Relaxed structures from a DFT study of a Si vacancy near the interface of SiO2 on Si(001) under 1.5% biaxial tension

They can include metastable forms and reference structures, such as a clean host or a free molecule. Learned potentials proposed many of the starting structures, and made any amorphous part.

A periodic cell (H6O69Si132, charge -2), relaxed in HSE06:
207
Lattice="11.0519 0 0 0 11.0519 0 0.5807 0.1501 29.684" pbc="T T T"
O 2.831 8.349 0.214
O 8.415 2.783 0.319
Si 4.45 4.226 0.714
Si 1.676 7.247 0.682
Si 3.954 9.48 0.703
Si 1.296 1.325 0.781
Si 7.331 1.64 0.839
Si 7.566 7.56 0.847
Si 9.286 9.308 0.805
Si 9.532 3.855 0.919
Si 2.859 5.553 1.926
Si 2.83 0.048 2.038
Si 8.425 5.651 2.025
Si 0.072 8.367 2.022
Si 5.638 8.378 2.002
Si 5.739 2.86 2.112
Si 8.403 0.02 2.151
Si 11.067 2.678 2.224
Si 4.252 6.931 3.344
Si 4.265 1.44 3.354
Si 1.476 4.189 3.357
Si 7.051 4.295 3.445
Si 9.836 6.935 3.422
Si 1.429 9.747 3.407
Si 6.936 9.752 3.44
Si 9.735 1.363 3.593
Si 2.873 2.819 4.697
Si 2.825 8.325 4.707
Si 8.385 8.331 4.728
Si 5.601 0.083 4.767
Si 8.387 2.893 4.824
Si 0.135 5.564 4.779
Si 5.626 5.62 4.772
Si 11.14 11.047 4.855
Si 1.485 1.448 6.074
Si 7.003 1.457 6.09
Si 4.235 4.208 6.063
Si 1.44 6.976 6.146
Si 7.014 6.994 6.136
Si 4.228 9.701 6.051
Si 9.775 4.286 6.196
Si 9.734 9.675 6.16
Si 2.866 0.044 7.373
Si 5.623 2.829 7.393
Si 11.152 2.811 7.436
Si 2.87 5.588 7.426
Si 5.659 8.421 7.446
Si 8.313 11.067 7.446
Si 8.419 5.739 7.608
Si 11.027 8.278 7.58
Si 9.786 1.364 8.74
Si 4.224 1.451 8.694
Si 7.043 4.167 8.73
Si 4.313 6.942 8.743
Si 1.511 9.683 8.699
Si 1.453 4.225 8.756
Si 7.108 9.625 8.885
Si 9.531 7.257 9.327
Si 5.612 0.049 9.954
Si 2.87 2.807 10.054
Si 8.42 2.761 10.076
Si 5.702 5.533 10.08
Si 11.111 5.596 10.122
Si 2.892 8.302 10.062
Si 11.191 11.009 10.058
Si 9.804 9.316 10.995
Si 7.333 6.893 11.112
Si 4.318 9.702 11.347
Si 1.578 1.325 11.359
Si 7.004 1.336 11.358
Si 4.346 4.104 11.379
Si 9.851 4.094 11.435
Si 1.588 6.828 11.412
Si 8.407 10.778 12.4
Si 5.818 8.246 12.461
Si 11.162 8.179 12.617
Si 11.262 2.667 12.68
Si 3.02 5.469 12.725
Si 8.442 5.487 12.713
Si 5.687 2.745 12.79
Si 2.939 11.028 12.768
Si 9.776 1.152 13.728
Si 4.455 6.956 13.921
Si 1.491 9.523 13.929
Si 7.044 9.586 13.947
Si 1.614 4.066 14.018
Si 7.105 4.152 14.124
Si 9.836 6.84 14.087
Si 4.298 1.387 14.179
Si 11.058 10.832 15.15
Si 8.555 2.58 15.181
Si 11.29 5.421 15.344
Si 2.928 8.213 15.257
Si 5.868 5.779 15.421
Si 8.394 8.254 15.379
Si 5.738 10.996 15.385
Si 3.105 2.976 15.54
O 1.016 0.813 15.927
Si 10.27 3.617 16.448
Si 7.436 1.11 16.627
Si 4.282 4.664 16.626
Si 1.841 6.594 16.639
Si 4.154 9.691 16.593
Si 9.524 9.839 16.625
Si 0.827 2.008 16.99
O 2.353 2.575 16.999
Si 7.039 7.184 17.003
O 3.061 5.633 17.198
O 8.497 11.018 17.181
H 3.262 10.634 17.329
H 9.759 3.976 17.789
O 6.911 2.041 17.884
O 5.121 4.037 17.891
O 1.066 7.254 17.932
O 10.132 9.054 17.947
Si 5.514 8.618 18.121
O 11.392 1.304 18.371
Si 6.441 3.424 18.578
O 7.665 4.502 18.667
O 9.7 6.506 18.725
Si 10.766 7.744 18.662
Si 8.117 6.071 18.875
O 6.106 9.909 18.989
O 4.902 7.619 19.296
Si 11.136 1.232 19.946
O 5.978 3.073 20.081
O 11.193 8.238 20.155
O 9.545 1.174 20.321
O 4.837 0.736 20.543
O 7.86 6.342 20.486
Si 5.808 10.497 20.466
O 0.717 10.885 20.499
O 0.766 2.548 20.574
O 3.383 2.897 20.75
Si 4.865 2.306 20.948
Si 4.708 7.763 20.895
Si 11.104 9.537 21.11
O 7.22 10.98 21.076
O 1.769 4.955 21.16
O 3.186 7.318 21.245
O 5.066 9.303 21.298
Si 8.766 0.212 21.378
Si 1.939 3.33 21.351
O 9.537 9.843 21.402
O 5.679 6.8 21.753
Si 7.157 6.181 21.937
Si 2.449 6.125 22.055
O 7.071 4.628 22.425
O 5.354 2.539 22.478
O 0.788 9.227 22.512
O 8.859 0.918 22.821
O 1.752 2.869 22.885
O 3.584 5.339 22.895
O 1.395 6.76 23.101
O 7.898 7.016 23.123
Si 6.306 3.522 23.34
H 2.155 3.362 23.602
Si 0.702 8.108 23.67
O 10.225 7.781 24.015
O 7.326 2.575 24.167
Si 8.232 1.233 24.263
O 5.397 4.327 24.414
Si 4.034 5.184 24.424
Si 8.758 7.325 24.463
O 7.352 10.986 24.731
O 1.419 8.644 25.003
O 2.808 4.355 25.1
O 4.245 6.646 25.064
O 9.488 1.545 25.237
O 8.879 5.946 25.32
O 8.131 8.535 25.37
O 5.613 8.923 25.503
H 2.879 10.642 25.513
Si 7.038 9.705 25.695
O 0.814 2.783 25.909
Si 2.209 9.494 26.136
Si 4.695 7.746 26.167
Si 10.367 2.3 26.364
Si 2.092 3.663 26.381
O 9.564 3.682 26.717
O 3.359 8.48 26.733
Si 9.145 5.26 26.768
O 3.217 2.729 27.063
O 5.444 4.198 27.169
O 1.164 10.069 27.242
O 7.009 10.361 27.185
O 5.54 6.892 27.269
O 1.648 4.848 27.369
O 10.594 1.176 27.519
O 5.432 1.486 27.526
O 10.363 6.092 27.468
O 7.754 5.402 27.579
Si 4.665 2.893 27.77
Si 6.165 5.5 27.85
Si 6.234 0.263 28.26
Si 0.6 5.603 28.343
Si 11.271 10.931 28.26
O 10.157 9.941 28.907
O 1.42 6.801 29.052
H 7.864 7.464 29.093
O 5.188 10.372 29.059
O 7.312 0.982 29.217
O 4.476 3.236 29.334
O 11.069 4.524 29.376
O 5.888 5.43 29.443
O 1.072 0.397 29.516
H 2.46 2.436 29.525

A periodic cell (H6O69Si132, charge -3, net moment 1 μB), relaxed in HSE06:
207
Lattice="11.0519 0 0 0 11.0519 0 0.5807 0.1501 29.684" pbc="T T T"
O 2.836 8.288 0.21
O 8.423 2.714 0.318
Si 4.458 4.17 0.713
Si 1.683 7.185 0.687
Si 3.959 9.418 0.707
Si 1.307 1.26 0.79
Si 7.334 1.576 0.842
Si 7.572 7.478 0.848
Si 9.286 9.23 0.788
Si 9.54 3.785 0.924
Si 2.865 5.485 1.919
Si 8.427 5.565 2.035
Si 0.072 8.297 2.019
Si 5.644 8.305 1.994
Si 5.736 2.789 2.11
Si 2.832 11.027 2.05
Si 8.398 10.98 2.131
Si 11.074 2.604 2.226
Si 4.267 6.854 3.329
Si 4.267 1.372 3.367
Si 1.491 4.114 3.35
Si 9.838 6.859 3.419
Si 1.436 9.662 3.415
Si 6.928 9.682 3.443
Si 7.063 4.188 3.458
Si 9.746 1.242 3.563
Si 2.877 2.749 4.71
Si 2.844 8.237 4.698
Si 8.378 8.257 4.721
Si 8.388 2.72 4.806
Si 0.144 5.478 4.758
Si 5.63 5.533 4.757
Si 5.594 11.06 4.787
Si 11.146 10.959 4.864
Si 1.492 1.361 6.084
Si 4.252 4.135 6.071
Si 9.798 4.106 6.103
Si 1.464 6.886 6.121
Si 7.014 6.903 6.114
Si 4.214 9.631 6.069
Si 7.001 1.334 6.159
Si 9.728 9.588 6.167
Si 11.163 2.713 7.446
Si 5.634 2.771 7.426
Si 2.886 5.519 7.427
Si 8.425 5.503 7.432
Si 5.622 8.307 7.441
Si 2.84 11.016 7.419
Si 11.052 8.18 7.528
Si 8.329 10.933 7.541
Si 4.233 1.386 8.711
Si 1.518 4.109 8.744
Si 9.762 1.321 8.79
Si 7.007 4.167 8.764
Si 4.291 6.88 8.777
Si 1.434 9.63 8.754
Si 9.605 6.874 8.966
Si 6.997 9.498 8.971
Si 11.18 5.485 10.04
Si 5.606 11.09 10.034
Si 2.93 2.776 10.083
Si 8.409 2.779 10.093
Si 5.873 5.733 10.143
Si 2.884 8.305 10.073
Si 11.086 10.94 10.138
Si 7.75 7.656 10.683
Si 4.4 4.232 11.316
Si 9.568 9.434 11.276
Si 1.523 1.344 11.354
Si 6.98 1.406 11.408
Si 9.833 4.153 11.433
Si 1.51 6.874 11.378
Si 4.251 9.75 11.406
Si 5.87 8.367 12.386
Si 8.452 5.739 12.522
Si 11.112 8.242 12.648
Si 8.377 10.991 12.617
Si 11.257 2.748 12.674
Si 3.015 5.559 12.674
Si 5.673 2.871 12.785
Si 2.892 11.114 12.788
Si 9.777 1.336 13.845
Si 4.482 7.068 13.847
Si 1.468 9.587 13.931
Si 1.628 4.145 13.989
Si 7.158 4.334 14.01
Si 6.971 9.684 14.003
Si 9.823 6.878 14.098
Si 4.29 1.478 14.174
Si 8.53 2.773 15.229
Si 2.946 8.289 15.228
Si 11.052 10.914 15.165
Si 11.307 5.485 15.339
Si 5.868 5.867 15.357
Si 8.378 8.327 15.372
Si 5.695 11.094 15.435
Si 3.1 3.059 15.528
O 1.045 0.844 15.971
Si 10.29 3.712 16.495
Si 7.419 1.216 16.623
Si 4.295 4.75 16.584
Si 1.86 6.669 16.605
Si 4.125 9.759 16.622
Si 9.504 9.919 16.615
Si 0.835 2.07 16.993
O 2.352 2.661 16.996
Si 7.027 7.241 16.982
O 3.089 5.725 17.184
O 8.491 11.12 17.16
H 3.21 10.636 17.411
O 6.904 2.097 17.926
O 5.139 4.126 17.854
H 9.885 4.092 17.869
O 1.061 7.334 17.893
O 10.114 9.138 17.951
Si 5.51 8.656 18.108
O 11.406 1.37 18.386
Si 6.434 3.499 18.569
Si 10.763 7.816 18.627
O 7.673 4.557 18.672
O 9.692 6.582 18.714
Si 8.112 6.133 18.855
O 6.123 9.933 18.993
O 4.911 7.655 19.301
Si 11.126 1.274 19.949
O 5.933 3.166 20.071
O 11.211 8.284 20.13
O 9.533 1.202 20.322
O 4.847 0.779 20.513
O 7.865 6.38 20.484
Si 5.808 10.531 20.455
O 0.711 10.931 20.512
O 0.732 2.589 20.604
O 3.358 2.905 20.762
Si 4.856 2.345 20.927
Si 4.721 7.799 20.894
Si 11.103 9.568 21.094
O 7.211 11.012 21.091
O 1.771 4.983 21.159
O 3.203 7.342 21.257
O 5.06 9.345 21.299
Si 8.762 0.229 21.371
Si 1.923 3.357 21.36
O 9.531 9.859 21.383
O 5.691 6.841 21.766
Si 7.166 6.203 21.928
Si 2.462 6.146 22.051
O 7.072 4.649 22.424
O 5.358 2.554 22.46
O 0.776 9.246 22.503
O 8.869 0.911 22.828
O 1.734 2.906 22.898
O 3.586 5.344 22.895
O 1.406 6.78 23.098
O 7.922 7.018 23.124
Si 6.312 3.529 23.326
H 2.149 3.398 23.61
Si 0.713 8.128 23.66
O 10.245 7.788 24.034
O 7.327 2.571 24.152
Si 8.224 1.222 24.26
O 5.4 4.321 24.41
Si 4.033 5.171 24.421
Si 8.777 7.319 24.465
O 7.339 10.975 24.729
O 1.449 8.669 24.981
O 2.809 4.333 25.097
O 4.237 6.626 25.073
O 9.474 1.52 25.247
O 8.9 5.937 25.319
O 8.142 8.526 25.37
O 5.62 8.891 25.501
H 2.915 10.646 25.549
Si 7.038 9.687 25.689
O 0.817 2.742 25.902
Si 2.229 9.491 26.139
Si 4.699 7.721 26.174
Si 10.368 2.268 26.366
Si 2.092 3.627 26.372
O 9.573 3.657 26.709
O 3.366 8.464 26.737
Si 9.151 5.235 26.763
O 3.22 2.692 27.047
O 5.445 4.157 27.16
O 1.167 10.047 27.235
O 7.008 10.328 27.183
O 5.539 6.856 27.272
O 1.641 4.804 27.362
O 10.594 1.143 27.52
O 5.425 1.439 27.519
O 10.363 6.057 27.481
O 7.751 5.365 27.557
Si 4.666 2.851 27.761
Si 6.165 5.458 27.845
Si 6.226 0.219 28.262
Si 11.267 10.891 28.261
Si 0.599 5.551 28.35
O 10.159 9.885 28.891
O 1.427 6.744 29.052
H 7.867 7.378 29.095
O 5.184 10.323 29.059
O 7.308 0.94 29.209
O 4.478 3.19 29.323
O 11.07 4.463 29.372
O 5.898 5.374 29.437
O 1.066 0.346 29.519
H 2.482 2.359 29.529

A periodic cell (H6O69Si132, charge -4), relaxed in HSE06:
207
Lattice="11.0519 0 0 0 11.0519 0 0.5807 0.1501 29.684" pbc="T T T"
O 2.863 8.312 0.193
O 8.442 2.738 0.301
Si 4.48 4.193 0.724
Si 1.709 7.216 0.69
Si 3.982 9.444 0.706
Si 1.331 1.287 0.788
Si 7.354 1.603 0.845
Si 7.6 7.511 0.841
Si 9.311 9.256 0.798
Si 9.552 3.81 0.924
Si 2.893 5.517 1.922
Si 8.448 5.596 2.03
Si 0.107 8.332 2.023
Si 5.68 8.342 1.988
Si 2.86 11.056 2.045
Si 5.763 2.819 2.119
Si 8.418 11.009 2.133
Si 11.09 2.627 2.219
Si 1.517 4.132 3.337
Si 4.316 6.886 3.325
Si 4.303 1.386 3.372
Si 9.863 6.892 3.41
Si 1.475 9.694 3.421
Si 7.091 4.227 3.462
Si 6.957 9.711 3.459
Si 9.767 1.272 3.565
Si 2.901 2.773 4.7
Si 0.177 5.503 4.74
Si 2.937 8.301 4.69
Si 8.416 8.283 4.731
Si 5.624 0.037 4.812
Si 8.389 2.735 4.804
Si 5.679 5.587 4.777
Si 0.104 10.975 4.865
Si 1.563 6.908 6.045
Si 1.51 1.387 6.069
Si 9.826 4.116 6.073
Si 4.277 4.168 6.055
Si 4.327 9.617 6.141
Si 7.062 1.326 6.191
Si 7.01 7.006 6.158
Si 9.698 9.666 6.189
Si 11.161 2.719 7.432
Si 5.64 2.768 7.385
Si 8.44 5.537 7.362
Si 2.943 5.567 7.417
Si 11.17 8.248 7.367
Si 2.904 11.054 7.373
Si 5.957 8.611 7.664
Si 8.095 10.738 7.695
Si 9.69 1.27 8.648
Si 4.389 7.027 8.645
Si 4.284 1.375 8.731
Si 1.533 4.133 8.694
Si 7.048 4.153 8.702
Si 9.807 6.891 8.745
Si 1.495 9.664 8.688
Si 8.275 8.403 9.692
Si 5.776 10.959 9.778
Si 8.4 2.726 10.034
Si 2.913 2.765 10.026
Si 11.204 5.491 10.018
Si 5.689 5.574 10.016
Si 2.923 8.32 10.017
Si 11.14 11.026 10.018
Si 9.695 9.564 11.22
Si 1.526 1.356 11.333
Si 6.902 1.357 11.293
Si 1.53 6.895 11.334
Si 7.132 6.988 11.264
Si 4.309 9.808 11.271
Si 9.799 4.136 11.36
Si 4.32 4.162 11.351
Si 5.663 8.358 12.546
Si 8.328 10.994 12.54
Si 11.212 2.739 12.646
Si 11.104 8.236 12.609
Si 2.956 5.544 12.679
Si 8.418 5.557 12.693
Si 2.9 11.071 12.737
Si 5.656 2.803 12.766
Si 9.731 1.309 13.811
Si 1.437 9.585 13.917
Si 1.579 4.122 13.982
Si 4.348 7.022 13.956
Si 6.975 9.672 13.991
Si 7.058 4.225 14.107
Si 9.8 6.893 14.087
Si 4.255 1.443 14.154
Si 11.008 10.905 15.145
Si 8.5 2.704 15.252
Si 11.265 5.469 15.333
Si 2.853 8.29 15.289
Si 5.82 5.846 15.406
Si 8.351 8.314 15.381
Si 5.671 11.072 15.422
Si 3.07 3.033 15.511
O 0.994 0.833 15.965
Si 10.248 3.695 16.492
Si 7.386 1.173 16.647
Si 4.244 4.719 16.607
Si 1.803 6.644 16.636
Si 4.099 9.752 16.632
Si 9.479 9.902 16.62
Si 0.801 2.062 16.984
O 2.32 2.641 16.985
Si 6.991 7.242 16.995
O 3.027 5.686 17.202
O 8.449 11.075 17.198
H 3.217 10.66 17.425
O 6.864 2.073 17.937
O 5.071 4.078 17.886
H 9.837 4.073 17.865
O 1.019 7.281 17.944
O 10.101 9.117 17.951
Si 5.488 8.663 18.122
O 11.383 1.371 18.388
Si 6.389 3.475 18.579
Si 10.721 7.795 18.65
O 7.617 4.549 18.668
O 9.646 6.566 18.728
Si 8.063 6.123 18.86
O 6.091 9.942 19.013
O 4.897 7.657 19.317
Si 11.106 1.271 19.948
O 5.918 3.146 20.092
O 11.158 8.275 20.152
O 9.513 1.2 20.319
O 7.828 6.369 20.489
Si 5.787 10.53 20.48
O 0.688 10.924 20.506
O 4.82 0.772 20.553
O 0.717 2.581 20.613
O 3.341 2.903 20.786
Si 4.703 7.796 20.909
Si 4.837 2.34 20.956
Si 11.08 9.569 21.107
O 7.194 11.011 21.107
O 1.752 4.981 21.161
O 3.181 7.342 21.259
O 5.045 9.339 21.322
Si 8.745 0.242 21.384
Si 1.901 3.357 21.373
O 9.515 9.874 21.417
O 5.668 6.837 21.784
Si 7.145 6.201 21.941
Si 2.443 6.144 22.055
O 7.06 4.645 22.43
O 5.341 2.557 22.486
O 0.779 9.252 22.502
O 8.854 0.953 22.823
O 1.702 2.919 22.912
O 3.571 5.347 22.894
O 1.385 6.779 23.096
O 7.906 7.021 23.127
Si 6.3 3.535 23.345
H 2.128 3.402 23.625
Si 0.703 8.133 23.661
O 10.228 7.809 24.01
O 7.315 2.583 24.173
Si 8.225 1.241 24.271
O 5.39 4.343 24.414
Si 4.022 5.189 24.424
Si 8.77 7.328 24.465
O 7.351 10.983 24.72
O 1.441 8.663 24.982
O 2.802 4.348 25.093
O 4.231 6.651 25.059
O 9.483 1.544 25.24
O 8.914 5.948 25.311
O 8.139 8.536 25.367
O 5.622 8.911 25.495
H 2.912 10.64 25.51
Si 7.042 9.703 25.694
O 0.825 2.76 25.909
Si 2.227 9.5 26.132
Si 4.702 7.739 26.171
Si 10.375 2.288 26.372
Si 2.101 3.645 26.384
O 9.579 3.677 26.702
O 3.367 8.479 26.728
Si 9.167 5.257 26.766
O 3.24 2.715 27.041
O 5.462 4.178 27.15
O 1.169 10.073 27.213
O 7.022 10.353 27.175
O 5.547 6.87 27.254
O 1.657 4.83 27.36
O 10.594 1.157 27.513
O 5.444 1.463 27.505
O 7.763 5.393 27.545
O 10.385 6.081 27.464
Si 4.686 2.873 27.764
Si 6.178 5.477 27.846
Si 6.243 0.246 28.265
Si 11.28 10.912 28.263
Si 0.615 5.58 28.356
O 10.178 9.906 28.887
O 1.446 6.772 29.047
O 5.198 10.344 29.04
H 7.9 7.421 29.082
O 7.326 0.97 29.199
O 4.503 3.215 29.319
O 11.075 4.484 29.356
O 5.913 5.398 29.43
O 1.102 0.377 29.492
H 2.495 2.391 29.522

A periodic cell (H6O69Si132), relaxed in HSE06:
207
Lattice="11.0519 0 0 0 11.0519 0 0.5807 0.1501 29.684" pbc="T T T"
O 2.868 8.31 0.228
O 8.449 2.746 0.328
Si 4.49 4.192 0.699
Si 1.713 7.206 0.673
Si 3.989 9.444 0.695
Si 1.329 1.283 0.776
Si 7.364 1.601 0.829
Si 9.325 9.268 0.804
Si 9.57 3.815 0.913
Si 7.612 7.506 0.852
Si 2.9 5.513 1.913
Si 8.459 5.588 2.041
Si 0.113 8.324 2.019
Si 5.685 8.338 1.983
Si 2.865 11.057 2.038
Si 5.774 2.817 2.106
Si 8.44 11.034 2.145
Si 0.052 2.638 2.218
Si 1.52 4.144 3.336
Si 4.322 6.877 3.313
Si 4.305 1.397 3.351
Si 9.872 6.889 3.409
Si 1.474 9.698 3.406
Si 6.974 9.714 3.428
Si 7.096 4.203 3.472
Si 9.78 1.318 3.587
Si 2.91 2.776 4.684
Si 0.169 5.51 4.746
Si 2.912 8.275 4.664
Si 8.418 8.291 4.707
Si 5.651 0.041 4.77
Si 5.674 5.554 4.761
Si 0.13 11.009 4.847
Si 8.43 2.789 4.881
Si 1.547 6.897 6.048
Si 4.268 9.677 6.04
Si 1.522 1.412 6.062
Si 4.292 4.139 6.051
Si 7.06 6.943 6.109
Si 9.776 9.621 6.136
Si 7.042 1.33 6.188
Si 9.827 4.237 6.19
Si 11.174 2.748 7.432
Si 5.689 2.801 7.419
Si 2.887 5.5 7.382
Si 0.184 8.29 7.411
Si 5.619 8.282 7.415
Si 2.926 11.086 7.361
Si 8.482 5.725 7.583
Si 8.381 10.887 7.585
Si 4.286 1.409 8.697
Si 1.515 4.134 8.729
Si 7.078 4.199 8.748
Si 4.236 6.887 8.721
Si 1.567 9.7 8.683
Si 9.793 1.337 8.772
Si 9.909 7.211 9.029
Si 6.933 9.435 8.996
Si 5.655 5.552 10.046
Si 11.22 10.998 10.046
Si 2.918 2.762 10.062
Si 8.417 2.767 10.081
Si 11.228 5.54 10.084
Si 2.885 8.304 10.065
Si 5.589 11.064 10.075
Si 9.851 9.298 10.994
Si 6.986 7.182 11.103
Si 1.532 1.374 11.37
Si 7.008 1.359 11.388
Si 4.333 4.122 11.39
Si 9.803 4.187 11.39
Si 1.597 6.835 11.42
Si 4.184 9.758 11.423
Si 8.392 10.782 12.407
Si 8.402 5.701 12.579
Si 11.162 8.18 12.63
Si 5.611 8.349 12.613
Si 11.2 2.744 12.66
Si 2.997 5.481 12.745
Si 5.67 2.783 12.799
Si 2.854 11.115 12.819
Si 9.749 1.197 13.71
Si 1.442 9.573 13.945
Si 1.573 4.093 14.02
Si 7.078 4.284 14.035
Si 4.352 6.968 14.015
Si 7.005 9.638 13.978
Si 9.789 6.903 14.089
Si 4.268 1.441 14.203
Si 8.511 2.664 15.112
Si 11.013 10.887 15.156
Si 11.243 5.453 15.331
Si 2.857 8.272 15.302
Si 5.841 5.82 15.443
Si 8.351 8.305 15.4
Si 5.696 11.046 15.405
Si 3.062 3.02 15.559
O 0.991 0.867 15.903
Si 10.224 3.646 16.427
Si 7.388 1.192 16.598
Si 4.244 4.703 16.648
Si 1.784 6.64 16.648
Si 4.116 9.739 16.625
Si 9.484 9.904 16.635
Si 0.782 2.036 16.999
O 2.302 2.622 17.005
Si 7.007 7.225 17.021
O 8.467 11.113 17.134
O 3.018 5.686 17.176
H 3.225 10.701 17.333
H 9.664 4.016 17.742
O 6.873 2.122 17.84
O 5.067 4.091 17.918
O 1.006 7.298 17.922
O 10.084 9.11 17.944
Si 5.484 8.655 18.147
O 11.335 1.314 18.354
Si 6.399 3.475 18.592
O 7.622 4.552 18.656
O 9.657 6.556 18.706
Si 10.718 7.798 18.671
Si 8.086 6.109 18.897
O 6.088 9.945 18.989
O 4.895 7.638 19.305
Si 11.116 1.258 19.948
O 5.96 3.087 20.083
O 11.165 8.28 20.15
O 9.53 1.204 20.329
O 4.822 0.754 20.546
O 0.765 2.583 20.524
O 7.849 6.365 20.5
Si 5.799 10.522 20.482
O 0.706 10.914 20.493
O 3.376 2.918 20.765
Si 4.705 7.777 20.914
Si 4.852 2.32 20.966
O 1.764 4.978 21.146
Si 11.095 9.571 21.123
O 7.213 11.006 21.074
O 3.184 7.331 21.249
Si 1.922 3.354 21.342
O 5.069 9.317 21.302
Si 8.756 0.241 21.393
O 9.529 9.873 21.414
O 5.677 6.811 21.764
Si 7.153 6.186 21.959
Si 2.446 6.135 22.057
O 7.069 4.629 22.427
O 5.363 2.54 22.486
O 0.792 9.244 22.51
O 8.849 0.941 22.834
O 1.696 2.885 22.866
O 3.576 5.34 22.895
O 1.393 6.773 23.099
O 7.904 7.013 23.138
Si 6.312 3.524 23.353
H 2.115 3.354 23.591
Si 0.709 8.123 23.669
O 10.232 7.799 24.015
O 7.324 2.579 24.192
Si 8.226 1.234 24.283
O 5.399 4.334 24.418
Si 4.029 5.177 24.423
Si 8.776 7.322 24.471
O 7.35 10.979 24.74
O 1.437 8.656 24.997
O 2.814 4.327 25.096
O 4.234 6.633 25.077
O 9.482 1.528 25.262
O 8.915 5.941 25.324
O 8.143 8.523 25.383
O 5.622 8.906 25.508
H 2.905 10.647 25.531
Si 7.046 9.689 25.692
O 0.829 2.748 25.92
Si 2.23 9.492 26.135
Si 4.699 7.733 26.171
Si 10.377 2.282 26.374
Si 2.106 3.635 26.377
O 9.588 3.671 26.735
O 3.369 8.475 26.745
Si 9.165 5.248 26.768
O 3.232 2.709 27.075
O 5.462 4.176 27.175
O 1.181 10.055 27.248
O 7.028 10.332 27.192
O 5.543 6.875 27.279
O 1.663 4.821 27.367
O 10.604 1.162 27.543
O 5.455 1.462 27.529
O 10.375 6.076 27.495
O 7.77 5.393 27.576
Si 4.686 2.869 27.763
Si 6.182 5.484 27.84
Si 6.256 0.238 28.253
Si 0.623 5.576 28.338
Si 11.288 10.911 28.258
O 10.183 9.911 28.92
O 1.45 6.768 29.06
H 7.919 7.396 29.102
O 5.212 10.353 29.071
O 7.334 0.947 29.225
O 4.513 3.196 29.341
O 11.111 4.501 29.394
O 5.919 5.406 29.444
O 1.09 0.36 29.531
H 2.505 2.4 29.536
